Relaxed structures: Si0.15625Ge0.84375/Ge on Si0.4375Ge0.5625(110)

Each layer is strained to the substrate's lattice, and an alloy is one quasirandom cell.

Bulk Si0.15625Ge0.84375, strained in its (110) plane (27 Ge and 5 Si atoms), relaxed in r2SCAN+rVV10:
32
Lattice="7.856 0 0 0 11.11 0 0 0 7.975" pbc="T T T"
Si 0.008 0.018 0.992
Ge 3.92 0.02 0.993
Ge 1.964 4.183 0.968
Ge 5.892 4.206 0.996
Si 0.005 5.553 0.993
Si 3.923 5.554 0.993
Ge 1.937 9.739 0.997
Ge 5.918 9.745 0.993
Ge 0.007 1.373 2.963
Ge 3.923 1.397 2.991
Ge 1.959 2.813 3.005
Ge 5.898 2.789 2.979
Ge 0.008 6.903 2.967
Ge 3.919 6.909 2.963
Ge 1.96 8.332 2.978
Ge 5.896 8.324 2.982
Ge 0.003 0.012 4.988
Ge 3.924 0.011 4.988
Si 1.959 4.134 5.01
Ge 5.897 4.154 4.985
Ge 0.031 5.534 4.989
Ge 3.898 5.532 4.989
Ge 1.963 9.702 4.985
Ge 5.892 9.707 4.988
Ge 0.031 1.395 7.005
Ge 3.897 1.419 6.978
Si 1.959 2.809 6.963
Ge 5.897 2.789 6.99
Ge 0.003 6.91 7.003
Ge 3.924 6.916 7.007
Ge 1.96 8.332 6.991
Ge 5.896 8.327 6.987

Bulk Ge, strained in its (110) plane (Ge), relaxed in r2SCAN+rVV10:
{"group": "Imma", "cell": {"a": 3.928, "b": 4.028, "c": 5.555}, "sites": [["Ge", "4e", 0, 0.25, 0.8767]]}

A superlattice of the two layers (118 Ge and 10 Si atoms), relaxed in r2SCAN:
128
Lattice="7.856 0 0 0 11.11 0 0 0 32.0616" pbc="T T T"
Si 0.002 0.01 0.993
Ge 3.926 0.01 0.988
Ge 1.964 4.208 1.003
Ge 5.892 4.208 0.984
Si 0 5.563 0.988
Si 3.928 5.563 0.99
Ge 1.936 9.738 0.982
Ge 5.92 9.736 0.999
Ge 0.007 1.375 2.956
Ge 3.922 1.399 2.981
Ge 1.959 2.816 3.017
Ge 5.898 2.791 2.968
Ge 0.008 6.905 2.965
Ge 3.921 6.912 2.961
Ge 1.96 8.333 2.968
Ge 5.896 8.322 2.987
Ge 0.004 0.015 4.982
Ge 3.924 0.015 4.982
Si 1.96 4.134 5.018
Ge 5.897 4.155 4.977
Ge 0.033 5.533 4.986
Ge 3.896 5.532 4.985
Ge 1.963 9.704 4.976
Ge 5.893 9.713 4.986
Ge 0.033 1.397 6.999
Ge 3.897 1.421 6.973
Si 1.959 2.811 6.967
Ge 5.897 2.79 6.984
Ge 0.004 6.912 6.998
Ge 3.925 6.918 7
Ge 1.96 8.334 6.984
Ge 5.896 8.33 6.983
Ge 1.965 4.186 8.941
Si 0.009 0.02 8.958
Ge 3.92 0.022 8.964
Ge 5.892 4.209 8.965
Si 0.006 5.555 8.96
Si 3.923 5.556 8.958
Ge 1.937 9.741 8.966
Ge 5.92 9.748 8.964
Ge 0.007 1.376 10.925
Ge 0.009 6.903 10.933
Ge 3.92 6.912 10.924
Ge 1.96 8.333 10.948
Ge 3.923 1.402 10.962
Ge 1.959 2.816 10.974
Ge 5.899 2.793 10.95
Ge 5.897 8.325 10.952
Ge 0.004 0.013 12.945
Ge 3.897 5.533 12.946
Ge 3.925 0.013 12.958
Si 1.962 4.137 12.976
Ge 5.895 4.157 12.961
Ge 0.032 5.534 12.956
Ge 1.964 9.707 12.955
Ge 5.893 9.712 12.956
Ge 0.033 1.407 14.947
Si 1.964 2.805 14.921
Ge 3.923 6.924 14.949
Ge 3.895 1.407 14.956
Ge 5.892 2.781 14.963
Ge 0.005 6.928 14.955
Ge 1.965 8.339 14.965
Ge 5.891 8.33 14.954
Ge 1.964 4.13 16.92
Ge 0.007 0.018 16.955
Ge 3.921 0.019 16.961
Ge 5.892 4.154 16.97
Ge 0.006 5.554 16.963
Ge 3.922 5.554 16.961
Ge 1.965 9.712 16.972
Ge 5.891 9.722 16.952
Ge 0 1.376 18.977
Ge 3.928 1.377 18.98
Ge 1.964 2.784 18.959
Ge 5.892 2.785 18.981
Ge 0.001 6.931 18.972
Ge 3.927 6.931 18.971
Ge 1.964 8.34 18.981
Ge 5.892 8.345 18.965
Ge 0 0.006 20.991
Ge 3.928 0.006 20.991
Ge 1.963 4.157 20.976
Ge 5.892 4.156 20.992
Ge 3.929 5.565 20.989
Ge 7.855 5.565 20.989
Ge 1.964 9.708 20.993
Ge 5.892 9.706 20.987
Ge 0 1.377 23.005
Ge 3.927 1.378 23.002
Ge 1.963 2.788 22.995
Ge 5.892 2.786 23.004
Ge 0 6.931 23.005
Ge 3.927 6.931 23.006
Ge 1.963 8.34 23.006
Ge 5.892 8.339 23.003
Ge 0 0.009 25.022
Ge 3.927 0.008 25.015
Ge 1.963 4.153 25.015
Ge 5.892 4.154 25.018
Ge 0 5.563 25.021
Ge 3.927 5.562 25.023
Ge 1.964 9.71 25.018
Ge 5.891 9.71 25.017
Ge 0 1.376 27.04
Ge 3.927 1.374 27.03
Ge 1.964 2.785 27.033
Ge 5.891 2.784 27.03
Ge 0 6.934 27.036
Ge 3.927 6.931 27.04
Ge 1.964 8.342 27.031
Ge 5.891 8.342 27.032
Ge 3.928 0.009 29.047
Ge 1.962 4.154 29.05
Ge 5.894 4.154 29.041
Ge 7.855 5.564 29.05
Ge 1.963 9.706 29.047
Ge 5.892 9.706 29.049
Ge 0 0.009 29.059
Ge 3.928 5.564 29.06
Ge 3.929 1.392 31.052
Ge 7.854 1.367 31.088
Ge 1.958 2.792 31.072
Ge 5.897 2.795 31.058
Ge 3.929 6.924 31.089
Ge 7.855 6.914 31.08
Ge 1.959 8.334 31.057
Ge 5.897 8.338 31.064
